Relaxed structures: Pnma MoO3(100) on P-3m1 CaI2(0001)

6 cells of MoO3(100) on 5 of CaI2(0001), with [001] along [1-100]; the film is strained by +1.1% and −0.7% in the plane and −0.5% along its normal. The learned potential PET-MAD placed the film on the substrate, for up to three pairs of terminations. DFT then relaxed up to 6 Å on each side of the interface, with the rest of the substrate held and the rest of the film rigid, and the same atoms of each slab alone.

The interface (15 Ca, 30 I, 36 Mo and 108 O atoms), relaxed in r2SCAN+rVV10:
189
Lattice="0 7.7468 0 -11.1816 -3.8734 0 0 0 53.76" pbc="T T F"
I -8.947 -2.585 6.881
I -6.711 1.289 6.881
I -2.238 1.289 6.881
I -4.475 5.162 6.881
I -0.002 5.162 6.881
Ca -8.949 -0.005 8.647
Ca -4.476 -0.005 8.647
Ca -6.713 3.868 8.647
Ca -2.24 3.868 8.647
Ca -0.004 7.742 8.647
I -6.71 -1.291 10.424
I -8.946 2.583 10.424
I -4.473 2.583 10.424
I -0.001 2.583 10.424
I -2.237 6.456 10.424
I -8.945 -2.582 13.888
I -6.709 1.291 13.888
I -2.236 1.291 13.888
I -4.473 5.165 13.888
I 0 5.165 13.888
Ca -8.945 0 15.667
Ca -4.473 0 15.667
Ca 0 0 15.667
Ca -6.709 3.873 15.667
Ca -2.236 3.873 15.667
I -6.709 -1.291 17.447
I -8.945 2.582 17.447
I -4.473 2.582 17.447
I 0 2.582 17.447
I -2.236 6.456 17.447
I -8.947 -2.576 20.868
I -6.707 1.293 20.866
I -2.233 1.297 20.868
I -4.474 5.167 20.866
I 0.001 5.165 20.866
Ca -8.939 0.009 22.641
Ca -4.459 0.001 22.637
Ca -11.179 3.869 22.638
Ca -6.721 3.873 22.637
Ca -2.244 3.881 22.64
I -6.684 -1.289 24.394
I -8.96 2.582 24.427
I -4.498 2.584 24.398
I -0.002 2.586 24.384
I -2.216 6.455 24.423
O -11.122 -3.392 27.104
O -3.671 0.553 27.112
O -11.12 0.728 27.131
O -7.392 0.676 27.126
O -7.387 4.408 27.11
O -3.666 4.533 27.124
Mo -11.12 -3.435 28.77
Mo -3.664 0.446 28.776
Mo -11.121 0.463 28.778
Mo -7.391 0.459 28.779
Mo -7.395 4.318 28.774
Mo -3.668 4.331 28.779
O -11.119 -1.287 28.913
O -7.389 -1.287 28.952
O -7.395 2.589 29.05
O -3.668 2.587 28.965
O -3.661 6.462 29.039
O -11.119 2.59 29.082
O -9.256 -3.14 29.281
O -9.255 0.715 29.3
O -5.527 0.723 29.294
O -1.8 0.732 29.282
O -5.529 4.598 29.293
O -1.801 4.589 29.3
O -11.12 -3.124 31.131
O -11.12 0.716 31.13
O -7.393 0.724 31.13
O -3.665 0.74 31.131
O -7.394 4.616 31.131
O -3.666 4.6 31.13
O -9.256 -1.132 31.41
O -5.527 -1.133 31.411
O -9.258 2.739 31.412
O -5.531 2.741 31.411
O -1.803 2.741 31.41
O -1.801 6.613 31.412
Mo -9.256 -2.864 31.639
Mo -9.255 1.006 31.639
Mo -5.527 1.008 31.639
Mo -1.8 1.009 31.639
Mo -5.53 4.882 31.639
Mo -1.802 4.88 31.639
O -9.255 -3.023 33.301
O -9.255 0.85 33.301
O -5.528 0.85 33.301
O -1.801 0.85 33.301
O -5.528 4.724 33.301
O -1.801 4.724 33.301
O -11.122 -1.087 33.887
O -7.394 -1.087 33.887
O -3.667 -1.087 33.887
O -11.122 2.786 33.887
O -7.394 2.786 33.887
O -3.667 2.786 33.887
Mo -11.121 -0.933 35.553
Mo -7.394 -0.933 35.553
Mo -3.666 -0.933 35.553
Mo -11.121 2.94 35.553
Mo -7.394 2.94 35.553
Mo -3.666 2.94 35.553
O -11.119 -3.07 35.782
O -11.119 0.804 35.782
O -7.392 0.804 35.782
O -3.665 0.804 35.782
O -7.392 4.677 35.782
O -3.665 4.677 35.782
O -9.257 -1.208 36.065
O -5.529 -1.208 36.065
O -9.257 2.666 36.065
O -5.529 2.666 36.065
O -1.802 2.666 36.065
O -1.802 6.539 36.065
O -11.122 -1.218 37.897
O -7.394 -1.218 37.897
O -3.667 -1.218 37.897
O -11.122 2.656 37.897
O -7.394 2.656 37.897
O -3.667 2.656 37.897
O -9.259 0.644 38.179
O -5.532 0.644 38.179
O -1.804 0.644 38.179
O -9.259 4.518 38.179
O -5.532 4.518 38.179
O -1.804 4.518 38.179
Mo -9.258 -1.492 38.41
Mo -5.531 -1.492 38.41
Mo -9.258 2.381 38.41
Mo -5.531 2.381 38.41
Mo -1.804 2.381 38.41
Mo -1.804 6.255 38.41
O -9.256 -1.339 40.077
O -5.529 -1.339 40.077
O -9.256 2.535 40.077
O -5.529 2.535 40.077
O -1.802 2.535 40.077
O -1.802 6.408 40.077
O -11.122 -3.277 40.663
O -11.122 0.597 40.663
O -7.395 0.597 40.663
O -3.668 0.597 40.663
O -7.395 4.47 40.663
O -3.668 4.47 40.663
Mo -11.122 -3.424 42.328
Mo -11.122 0.449 42.328
Mo -7.395 0.449 42.328
Mo -3.668 0.449 42.328
Mo -7.395 4.323 42.328
Mo -3.668 4.323 42.328
O -11.13 -1.284 42.564
O -7.402 -1.284 42.564
O -11.13 2.589 42.564
O -7.402 2.589 42.564
O -3.675 2.589 42.564
O -3.675 6.463 42.564
O -9.265 -3.157 42.837
O -9.265 0.716 42.837
O -5.537 0.716 42.837
O -1.81 0.716 42.837
O -5.537 4.59 42.837
O -1.81 4.59 42.837
O -11.128 -3.166 44.687
O -11.128 0.707 44.687
O -7.401 0.707 44.687
O -3.673 0.707 44.687
O -7.401 4.581 44.687
O -3.673 4.581 44.687
O -9.265 -1.157 44.982
O -5.537 -1.157 44.982
O -9.265 2.717 44.982
O -5.537 2.717 44.982
O -1.81 2.717 44.982
O -1.81 6.59 44.982
Mo -9.262 -2.894 45.208
Mo -9.262 0.98 45.208
Mo -5.535 0.98 45.208
Mo -1.807 0.98 45.208
Mo -5.535 4.853 45.208
Mo -1.807 4.853 45.208
O -9.262 -3.051 46.866
O -9.262 0.822 46.866
O -5.535 0.822 46.866
O -1.808 0.822 46.866
O -5.535 4.696 46.866
O -1.808 4.696 46.866

The strained slab of Pnma MoO3(100) alone (36 Mo and 108 O atoms), relaxed in r2SCAN+rVV10:
144
Lattice="0 7.7468 0 -11.1816 -3.8734 0 0 0 33.6" pbc="T T F"
O -11.116 -3.26 6.991
O -11.116 0.613 6.991
O -7.389 0.612 6.991
O -3.662 0.612 6.991
O -7.389 4.488 6.991
O -3.661 4.487 6.991
Mo -11.116 -3.416 8.649
Mo -11.116 0.458 8.649
Mo -7.389 0.458 8.649
Mo -3.662 0.458 8.649
Mo -7.389 4.332 8.649
Mo -3.662 4.332 8.65
O -11.112 -1.28 8.868
O -7.386 -1.28 8.868
O -11.116 2.593 8.87
O -7.387 2.594 8.87
O -3.66 2.594 8.869
O -3.658 6.467 8.868
O -9.25 -3.147 9.163
O -9.25 0.725 9.163
O -5.523 0.726 9.163
O -1.796 0.724 9.163
O -5.523 4.599 9.163
O -1.795 4.601 9.163
O -11.12 -3.133 11.003
O -11.119 0.741 11.003
O -7.392 0.741 11.003
O -3.665 0.74 11.003
O -7.392 4.613 11.003
O -3.665 4.614 11.003
O -9.255 -1.125 11.287
O -5.528 -1.125 11.287
O -9.255 2.749 11.287
O -5.528 2.748 11.287
O -1.801 2.749 11.288
O -1.8 6.622 11.286
Mo -9.255 -2.859 11.515
Mo -9.255 1.015 11.515
Mo -5.527 1.015 11.515
Mo -1.8 1.015 11.515
Mo -5.527 4.888 11.515
Mo -1.8 4.888 11.515
O -9.254 -3.017 13.177
O -9.254 0.856 13.177
O -5.527 0.856 13.177
O -1.8 0.856 13.177
O -5.527 4.73 13.177
O -1.8 4.73 13.177
O -11.12 -1.081 13.763
O -7.393 -1.081 13.763
O -3.666 -1.081 13.763
O -11.12 2.792 13.763
O -7.393 2.792 13.763
O -3.666 2.792 13.763
Mo -11.119 -0.927 15.429
Mo -7.392 -0.927 15.429
Mo -3.665 -0.927 15.429
Mo -11.119 2.946 15.429
Mo -7.392 2.946 15.429
Mo -3.665 2.946 15.429
O -11.118 -3.063 15.658
O -11.118 0.81 15.658
O -7.391 0.81 15.658
O -3.664 0.81 15.658
O -7.391 4.683 15.658
O -3.664 4.683 15.658
O -9.255 -1.202 15.941
O -5.528 -1.202 15.941
O -9.255 2.672 15.941
O -5.528 2.672 15.941
O -1.801 2.672 15.941
O -1.801 6.545 15.941
O -11.12 -1.211 17.773
O -7.393 -1.211 17.773
O -3.666 -1.211 17.773
O -11.12 2.662 17.773
O -7.393 2.662 17.773
O -3.666 2.662 17.773
O -9.257 0.65 18.055
O -5.53 0.65 18.055
O -1.803 0.65 18.055
O -9.257 4.524 18.055
O -5.53 4.524 18.055
O -1.803 4.524 18.055
Mo -9.257 -1.486 18.285
Mo -5.529 -1.486 18.285
Mo -9.257 2.387 18.285
Mo -5.529 2.387 18.285
Mo -1.802 2.387 18.285
Mo -1.802 6.261 18.285
O -9.255 -1.332 19.952
O -5.527 -1.332 19.952
O -9.255 2.541 19.952
O -5.527 2.541 19.952
O -1.8 2.541 19.952
O -1.8 6.414 19.952
O -11.12 -3.27 20.538
O -11.12 0.603 20.538
O -7.393 0.603 20.538
O -3.666 0.603 20.538
O -7.393 4.476 20.538
O -3.666 4.476 20.538
Mo -11.121 -3.418 22.204
Mo -11.121 0.455 22.204
Mo -7.394 0.455 22.204
Mo -3.666 0.455 22.204
Mo -7.394 4.329 22.204
Mo -3.666 4.329 22.204
O -11.128 -1.278 22.439
O -7.401 -1.278 22.439
O -11.128 2.596 22.439
O -7.401 2.596 22.439
O -3.674 2.596 22.439
O -3.674 6.469 22.439
O -9.263 -3.151 22.712
O -9.263 0.723 22.712
O -5.536 0.722 22.712
O -1.809 0.723 22.712
O -5.536 4.596 22.712
O -1.809 4.596 22.712
O -11.126 -3.16 24.562
O -11.126 0.713 24.562
O -7.399 0.713 24.562
O -3.672 0.713 24.562
O -7.399 4.587 24.562
O -3.672 4.587 24.562
O -9.263 -1.151 24.858
O -5.536 -1.151 24.858
O -9.263 2.723 24.858
O -5.536 2.723 24.858
O -1.809 2.723 24.858
O -1.809 6.596 24.858
Mo -9.26 -2.887 25.084
Mo -9.26 0.986 25.084
Mo -5.533 0.986 25.084
Mo -1.806 0.986 25.084
Mo -5.533 4.859 25.084
Mo -1.806 4.859 25.084
O -9.261 -3.045 26.741
O -9.261 0.829 26.741
O -5.534 0.828 26.741
O -1.806 0.828 26.741
O -5.534 4.702 26.741
O -1.806 4.702 26.741
